Relaxed structures: NbN on AlP(110)

The contact is strained to fit the semiconductor's face, in one or more orientations, and the learned potential PET-MAD chose the terminations. DFT then relaxed each cell, with the semiconductor's middle held.

A periodic cell with two interfaces (Al27N27Nb23P25), relaxed in r2SCAN:
102
Lattice="0 5.4719 0 -7.7385 0 0 -1.6113 1.2075 38.0753" pbc="T T T"
Al -5.804 2.736 0
Al -1.935 2.736 0
P -3.869 4.104 0
P 0 4.104 0
P -5.804 1.368 1.935
P -1.935 1.368 1.935
Al -7.738 5.472 1.935
Al -3.869 5.472 1.935
Al -5.804 2.736 3.869
Al -1.935 2.736 3.869
P -7.738 4.104 3.869
P -3.869 4.104 3.869
P -5.807 1.392 5.839
P -1.93 1.353 5.778
Al -7.715 5.475 5.821
Al -3.891 5.476 5.793
Al -1.919 2.771 7.664
P -3.894 4.1 7.7
P -7.717 4.118 7.784
Al -5.819 2.7 7.851
P -1.859 1.369 9.55
Al -3.837 5.52 9.602
Al -7.657 5.455 9.748
P -5.789 1.411 9.889
N -3.416 4.349 10.929
Al -2.156 3.027 11.128
P -7.751 4.005 11.849
Al -6.474 2.021 12.392
N -2.856 2.454 12.733
Nb -4.122 4.416 12.702
N -5.311 0.57 12.751
N -7.8 1.454 13.858
N -5.408 3.239 13.935
Nb -3.883 1.477 14.013
N -2.793 5.083 14.04
Nb -1.338 3.143 14.082
Nb -6.743 5.082 14.077
Nb -1.554 0.666 15.337
Nb -6.649 2.478 15.54
N -5.369 0.642 15.604
N -8.068 4.281 15.619
N -2.821 2.472 15.65
Nb -4.188 4.245 15.674
N -7.919 1.342 16.983
Nb -6.587 5.009 17.007
N -2.651 5.069 17.015
N -5.328 3.164 17.213
Nb -1.409 3.204 17.157
Nb -4.009 1.353 17.3
Nb -1.552 0.697 18.523
Nb -6.796 2.421 18.63
Nb -4.07 4.39 18.556
N -2.801 2.533 18.696
N -8.018 4.282 18.666
N -5.581 5.994 18.651
Nb -4.143 1.413 20.04
N -7.958 1.315 20.118
N -5.295 3.305 20.132
N -2.822 5.092 20.2
Nb -1.464 3.199 20.306
Nb -6.742 4.879 20.282
Nb -6.794 2.469 21.524
N -5.444 6.096 21.604
Nb -1.601 0.688 21.69
N -2.969 2.452 21.701
N -8.13 4.258 21.87
Nb -4.117 4.354 21.945
Nb -6.571 4.943 23.15
N -7.857 1.379 23.236
N -5.455 3.14 23.187
Nb -4.074 1.433 23.262
N -2.8 5.085 23.327
Nb -1.537 3.095 23.381
Al -6.608 2.25 24.392
Nb -1.718 6.205 24.566
N -7.72 3.707 24.745
N -5.598 6.185 24.806
N -2.92 2.45 24.852
Al -3.402 3.647 26.235
P -5.361 5.256 26.277
Al -7.487 4.146 26.521
P -1.743 5.26 26.847
Al -5.434 1.14 28.32
P -7.379 2.538 28.299
P -3.604 2.61 28.374
Al -1.663 1.296 28.57
Al -7.395 3.911 30.283
Al -3.558 3.965 30.324
P -5.491 5.309 30.302
P -1.595 5.297 30.404
Al -5.484 1.204 32.257
Al -1.605 1.215 32.3
P -7.409 2.584 32.254
P -3.549 2.577 32.255
Al -7.415 3.943 34.206
Al -3.546 3.943 34.206
P -5.48 5.311 34.206
P -1.611 5.311 34.206
Al -5.48 1.207 36.141
Al -1.611 1.207 36.141
P -7.415 2.575 36.141
P -3.546 2.575 36.141

A periodic cell with two interfaces (Al56N56Nb50P56), relaxed in r2SCAN:
218
Lattice="0 5.4719 0 -15.4769 0 0 0.3818 -1.7722 40.384" pbc="T T T"
Al -13.542 2.736 0
Al -9.673 2.736 0
Al -5.804 2.736 0
Al -1.935 2.736 0
P -11.608 4.104 0
P -7.738 4.104 0
P -3.869 4.104 0
P 0 4.104 0
Al -11.608 0 1.935
Al -7.738 0 1.935
Al -3.869 0 1.935
Al 0 0 1.935
P -13.542 1.368 1.935
P -9.673 1.368 1.935
P -5.804 1.368 1.935
P -1.935 1.368 1.935
Al -13.542 2.736 3.869
Al -9.673 2.736 3.869
Al -5.804 2.736 3.869
Al -1.935 2.736 3.869
P -11.608 4.104 3.869
P -7.738 4.104 3.869
P -3.869 4.104 3.869
P 0 4.104 3.869
Al -11.646 0.003 5.796
Al -7.738 0.026 5.756
Al -3.835 0.003 5.796
P -9.694 1.358 5.778
P -5.785 1.361 5.784
Al 0 -0.028 5.856
P -13.57 1.383 5.854
P -1.909 1.381 5.851
Al -9.691 2.771 7.664
Al -5.79 2.771 7.677
P -11.652 4.085 7.713
P -7.74 4.118 7.65
P -3.829 4.085 7.712
Al -13.581 2.701 7.85
Al -1.899 2.701 7.845
P -0.002 4.118 7.871
Al -7.74 0.1 9.502
Al -11.631 0.016 9.598
Al -3.857 0.018 9.596
P -9.713 1.388 9.564
P -5.774 1.392 9.585
P -13.555 1.333 9.847
P -1.924 1.331 9.837
Al 0 -0.081 9.909
P -7.738 4.107 11.294
Al -5.801 2.842 11.443
Al -9.682 2.85 11.405
P -11.633 4.167 11.529
P -3.859 4.17 11.522
Al -2.091 2.644 11.848
P 0.005 3.823 11.817
Al -13.384 2.633 11.871
Al -7.741 -0.138 13.225
P -9.476 1.379 13.185
P -6.048 1.429 13.274
Al -11.33 0.022 13.421
Al -4.189 0.045 13.395
P -2.917 1.979 14.079
Al 0.035 3.892 14.137
P -12.519 2.015 14.153
N -9.312 1.929 14.809
N -6.155 1.923 14.922
N -7.775 4.701 14.943
N 0.03 2.2 15.005
N -14.044 4.732 15.05
N -10.887 4.737 15.026
N -4.594 4.739 15.001
N -1.371 4.713 15.046
Nb -2.897 0.172 15.948
Nb -4.49 2.9 15.915
Nb -12.549 0.225 16.001
Nb 0.013 0.523 16.028
Nb -10.755 2.938 15.992
Nb -7.892 2.908 15.975
Nb -1.731 2.819 16.132
Nb -9.309 0.091 16.22
Nb -6.196 0.084 16.191
Nb -13.786 2.844 16.207
N -6.179 3.662 17.123
N -7.663 1.051 17.349
N -13.931 0.93 17.449
N -10.914 1.101 17.375
N -4.628 1.08 17.355
N -12.288 3.929 17.371
N -9.333 3.896 17.439
N -3.168 3.945 17.379
N -1.544 0.995 17.451
N -0.011 3.777 17.535
Nb -9.228 2.044 18.39
Nb -4.821 -0.802 18.584
Nb 0.078 1.974 18.556
Nb -12.5 2.093 18.591
Nb -3.042 2.097 18.556
Nb -6.193 2.181 18.581
Nb -7.582 4.631 18.564
Nb -10.933 -0.725 18.795
Nb -13.838 4.549 18.81
Nb -1.643 4.612 18.8
N -9.229 0.197 19.739
N -3.251 0.208 19.754
N -6.265 0.302 19.848
N 0 0.121 19.928
N -12.457 0.312 19.939
N -10.796 2.787 19.892
N -4.627 2.806 19.94
N -13.991 2.708 20.049
N -1.508 2.718 19.973
N -7.782 2.852 19.962
Nb -12.362 3.81 21.069
Nb -6.152 3.883 21.081
Nb -3.063 3.862 21.104
Nb -1.705 0.8 21.218
Nb -10.791 0.887 21.186
Nb -7.848 0.881 21.218
Nb -4.66 0.874 21.199
Nb -0.042 3.769 21.156
Nb -9.352 3.939 21.165
Nb -13.984 0.895 21.418
N -6.17 1.932 22.37
N -0.14 1.924 22.391
N -9.35 1.988 22.376
N -3.166 1.973 22.408
N -1.517 -0.968 22.544
N -7.72 -0.936 22.545
N -4.675 -0.906 22.528
N -12.329 1.924 22.47
N -13.911 4.388 22.491
N -10.827 -0.901 22.556
Nb -12.445 0.035 23.597
Nb -3.052 0.103 23.607
Nb 0.101 0.088 23.615
Nb -9.19 0.19 23.733
Nb -7.725 2.6 23.737
Nb -6.257 0.157 23.79
Nb -14.021 2.622 23.816
Nb -1.587 2.701 23.817
Nb -4.672 2.689 23.885
Nb -10.782 2.707 23.953
N -1.589 0.787 24.908
N 0.005 3.736 24.948
N -4.605 0.748 25.005
N -13.784 0.763 25.016
N -10.872 0.761 25.016
N -12.429 3.663 24.971
N -9.218 3.746 24.984
N -6.222 3.738 24.984
N -3.128 3.727 24.97
N -7.859 0.947 25.174
Nb 0.019 1.717 25.953
Nb -6.19 1.827 26.09
Nb -3.184 1.837 26.235
Nb -12.308 1.852 26.326
Nb -1.531 4.184 26.345
Nb -13.907 -1.031 26.431
Nb -10.866 -1.034 26.385
Nb -7.797 -0.928 26.404
Nb -9.517 1.955 26.358
Nb -4.432 -0.99 26.504
N -0.056 -0.092 27.253
N -6.15 0 27.319
N -1.468 2.472 27.333
N -12.507 -0.035 27.44
N -9.272 0.004 27.421
N -2.884 -0.039 27.378
N -14.119 2.679 27.41
N -7.701 2.795 27.444
P -4.362 2.693 28.308
Al -1.282 0.828 28.373
P -11.029 2.552 28.502
Al -5.755 0.853 28.905
Al -9.412 0.845 29.04
Al -12.761 0.867 29.026
P -14.669 2.18 29
P -7.592 2.281 29.088
Al -3.541 3.682 30.444
P -1.586 -0.376 30.482
Al -11.194 3.594 30.705
Al -15.063 3.787 30.654
P -5.413 -0.406 30.813
P -13.049 -0.482 30.88
P -9.355 -0.455 30.936
Al -7.374 3.781 30.854
Al -1.574 0.932 32.506
P -3.464 2.37 32.501
P -15.119 2.331 32.571
Al -13.167 0.973 32.708
Al -5.38 1.003 32.686
P -11.228 2.302 32.682
P -7.351 2.313 32.7
Al -9.302 0.977 32.775
P -1.557 -0.378 34.522
Al -15.132 3.676 34.545
Al -3.458 3.681 34.519
P -13.194 -0.42 34.61
P -9.286 -0.434 34.641
P -5.39 -0.406 34.589
Al -11.245 3.712 34.585
Al -7.332 3.71 34.602
Al -13.161 0.964 36.515
Al -9.291 0.964 36.515
Al -5.422 0.964 36.515
Al -1.553 0.964 36.515
P -15.095 2.332 36.515
P -11.226 2.332 36.515
P -7.357 2.332 36.515
P -3.487 2.332 36.515
P -13.161 -0.404 38.449
P -9.291 -0.404 38.449
P -5.422 -0.404 38.449
P -1.553 -0.404 38.449
Al -15.095 3.7 38.449
Al -11.226 3.7 38.449
Al -7.357 3.7 38.449
Al -3.487 3.7 38.449

A periodic cell with two interfaces (Al65N65Nb60P65), relaxed in r2SCAN:
255
Lattice="-7.7385 5.4719 0 -3.8692 -10.9438 0 -4.7307 -1.2731 37.945" pbc="T T T"
Al -5.804 -8.208 0
P -7.738 -6.84 0
P -3.869 -6.84 0
Al -9.673 -2.736 0
Al -5.804 -2.736 0
Al -1.935 -2.736 0
P -7.738 -1.368 0
P -3.869 -1.368 0
Al -5.804 2.736 0
P -7.738 4.104 0
P -5.804 -9.576 1.935
Al -11.608 -5.472 1.935
Al -7.738 -5.472 1.935
Al -3.869 -5.472 1.935
P -9.673 -4.104 1.935
P -5.804 -4.104 1.935
P -1.935 -4.104 1.935
Al -7.738 0 1.935
Al -3.869 0 1.935
P -5.804 1.368 1.935
Al -5.804 -8.208 3.869
P -7.738 -6.84 3.869
P -3.869 -6.84 3.869
Al -9.673 -2.736 3.869
Al -5.804 -2.736 3.869
Al -1.935 -2.736 3.869
P -7.738 -1.368 3.869
P -3.869 -1.368 3.869
Al -5.804 2.736 3.869
P -7.738 4.104 3.869
P -5.81 1.334 5.75
P -5.798 -9.567 5.84
Al -11.596 -5.453 5.804
Al -7.717 -5.473 5.795
Al -3.904 -5.489 5.839
P -9.656 -4.092 5.807
P -5.806 -4.088 5.801
Al -7.745 -0.023 5.839
Al -3.862 0.005 5.825
P -9.689 1.338 5.77
Al -1.951 -2.663 7.6
Al -5.765 2.741 7.614
P -7.699 -6.881 7.707
Al -9.71 -2.679 7.708
Al -5.787 -2.713 7.722
P -7.701 4.077 7.711
P -3.918 -6.836 7.832
P -7.739 -1.364 7.841
P -3.881 -1.339 7.793
Al -5.785 -8.306 7.863
P -9.734 1.399 9.432
Al -7.794 -5.314 9.456
P -5.723 1.341 9.469
P -9.761 -4.058 9.591
P -5.799 -4.134 9.59
Al -11.532 -5.663 9.749
Al -7.737 0.17 9.701
P -5.803 -9.821 9.785
Al -3.824 -5.495 9.823
Al -4.009 -0.196 9.919
Al -9.32 -8.364 11.39
P -7.849 -6.527 11.418
Al -9.267 2.329 11.459
Al -6.393 -3.253 11.665
Al -9.765 -2.994 11.687
P -11.363 -7.053 11.773
Al -5.141 -9.37 11.985
P -5.03 -1.259 11.967
P -10.845 -0.881 11.98
P -7.791 0.374 12.11
N -8.101 -2.951 12.646
N -11.042 -4.006 12.736
N -6.062 -10.77 12.866
N -8.497 -5.889 12.885
N -5.678 -4.496 12.915
N -2.614 -3.107 12.925
N -5.736 -7.939 12.99
N -4.87 1.844 12.972
Nb -6.5 -6.202 13.568
Nb -3.131 -1.283 13.766
Nb -8.9 -1.083 13.834
Nb -6.07 0.421 13.807
Nb -3.683 -4.74 13.911
Nb -11.943 -5.691 14
Nb -9.225 -4.335 14.02
Nb -11.607 -2.246 14.006
Nb -8.58 1.92 14.048
Nb -9.531 -7.424 14.137
Nb -6.971 -9.275 14.213
Nb -6.305 -2.96 14.298
N -4.375 -2.993 15.146
N -7.629 -7.404 15.179
N -4.927 -6.202 15.197
N -7.029 -1.096 15.186
N -4.195 -0.028 15.173
N -9.279 3.747 15.189
N -7.46 -4.515 15.257
N -12.676 -3.914 15.258
N -9.893 -2.618 15.292
N -9.521 0.611 15.267
N -6.69 1.877 15.306
N -10.206 -5.642 15.361
Nb -11.279 -7.269 16.245
Nb -10.693 -0.829 16.235
Nb -8.623 -9.166 16.347
Nb -6.14 -10.892 16.364
Nb -5.536 -4.52 16.377
Nb -8.038 -2.669 16.373
Nb -5.929 -7.758 16.533
Nb -10.516 2.297 16.5
Nb -5.201 -1.447 16.556
Nb -8.457 -5.997 16.66
Nb -11.078 -4.082 16.695
Nb -7.68 0.419 16.664
N -8.566 2.176 17.595
N -9.6 -7.654 17.69
N -12.09 -5.804 17.705
N -9.144 -4.154 17.72
N -11.765 -2.248 17.667
N -3.316 -1.43 17.723
N -8.945 -1.068 17.734
N -5.747 0.317 17.706
N -11.418 0.686 17.698
N -6.929 -9.398 17.766
N -6.552 -5.981 17.753
N -6.41 -2.987 17.767
Nb -4.481 -3.036 18.718
Nb -7.688 -7.6 18.777
Nb -10.127 -5.848 18.845
Nb -12.7 -3.998 18.789
Nb -7.016 -1.172 18.821
Nb -6.812 1.831 18.929
Nb -9.518 0.692 19.033
Nb -9.29 3.62 19.041
Nb -4.795 -6.265 19.132
Nb -7.501 -4.429 19.1
Nb -10.073 -2.592 19.054
Nb -4.143 0.14 19.177
N -5.904 -7.921 20.145
N -13.818 -5.494 20.107
N -5.544 -4.458 20.136
N -8.774 -9.066 20.203
N -11.275 -7.367 20.184
N -8.43 -6.133 20.224
N -11.074 -4.299 20.194
N -8.108 -2.635 20.196
N -5.233 -1.477 20.207
N -10.602 -0.787 20.236
N -10.572 2.234 20.229
N -7.727 0.272 20.292
Nb -9.138 -4.313 21.246
Nb -11.712 -2.436 21.225
Nb -6.498 -6.116 21.332
Nb -8.601 2.002 21.273
Nb -3.358 -1.485 21.427
Nb -5.822 0.269 21.421
Nb -6.925 -9.419 21.525
Nb -12.217 -5.799 21.525
Nb -6.357 -2.991 21.559
Nb -11.565 0.734 21.559
Nb -9.529 -7.644 21.68
Nb -8.829 -1.157 21.666
N -10.271 -5.87 22.546
N -7.614 -7.648 22.62
N -7.509 -4.573 22.634
N -12.81 -3.947 22.6
N -10.002 -2.724 22.622
N -4.525 -2.891 22.746
N -6.904 -1.289 22.734
N -12.567 -1.02 22.674
N -9.644 0.604 22.668
N -6.846 1.872 22.749
N -9.18 3.62 22.729
N -4.247 0.026 22.774
Nb -5.472 -4.665 23.724
Nb -11.095 -4.245 23.702
Nb -10.459 2.311 23.744
Nb -13.951 -5.543 23.769
Nb -7.814 0.207 23.845
Nb -8.202 -2.747 23.875
Nb -10.776 -0.923 23.916
Nb -8.69 -9.163 23.971
Nb -6.057 -7.673 24.048
Nb -8.635 -6.202 23.97
Nb -11.25 -7.204 24.154
Nb -5.425 -1.625 24.406
N -11.846 -2.465 24.921
N -11.48 0.721 24.932
N -6.793 -9.356 24.989
N -6.668 -6.075 24.968
N -6.502 -3.24 25.025
N -3.413 -1.516 25.039
N -5.955 0.203 25.034
N -12.067 -5.42 25.226
N -9.133 -4.435 25.19
P -8.918 -1.169 25.674
P -9.331 -7.616 25.96
Al -7.326 -4.609 25.958
P -8.662 2.417 26.139
Al -10.563 -4.811 26.345
Al -13.419 -4.438 26.339
Al -6.615 1.26 26.389
P -4.166 -2.146 26.465
Al -10.743 1.286 26.505
P -11.811 -2.762 26.629
P -6.778 -5.399 28.147
Al -8.671 -1.114 28.09
Al -12.494 -7.042 28.174
Al -8.642 -6.896 28.219
Al -12.503 -1.226 28.267
P -14.187 -5.361 28.353
Al -4.605 -1.028 28.424
P -6.641 0.107 28.397
P -10.578 -5.65 28.472
P -10.618 0.133 28.485
P -8.624 -2.624 30.012
Al -6.71 -4.004 30.103
P -8.547 -8.198 30.194
Al -10.55 -4.008 30.184
P -12.449 -2.593 30.215
P -4.761 -2.613 30.19
Al -10.536 -9.482 30.294
P -12.48 -8.159 30.256
Al -14.3 -4.011 30.262
Al -10.573 1.512 30.344
Al -8.579 -6.75 32.108
Al -12.452 -6.731 32.145
P -10.514 -5.363 32.134
P -6.67 -5.34 32.091
Al -8.611 -1.319 32.071
Al -4.746 -1.277 32.146
P -14.401 -5.398 32.162
Al -12.479 -1.248 32.155
P -10.531 0.071 32.192
P -6.685 0.063 32.176
Al -10.535 -9.481 34.076
P -12.469 -8.113 34.076
P -8.6 -8.113 34.076
Al -14.404 -4.009 34.076
Al -10.535 -4.009 34.076
Al -6.665 -4.009 34.076
P -12.469 -2.641 34.076
P -8.6 -2.641 34.076
Al -10.535 1.463 34.076
P -12.469 2.831 34.076
Al -12.469 -6.745 36.01
Al -8.6 -6.745 36.01
P -14.404 -5.377 36.01
P -10.535 -5.377 36.01
P -6.665 -5.377 36.01
Al -12.469 -1.273 36.01
Al -8.6 -1.273 36.01
Al -4.731 -1.273 36.01
P -10.535 0.095 36.01
P -6.665 0.095 36.01
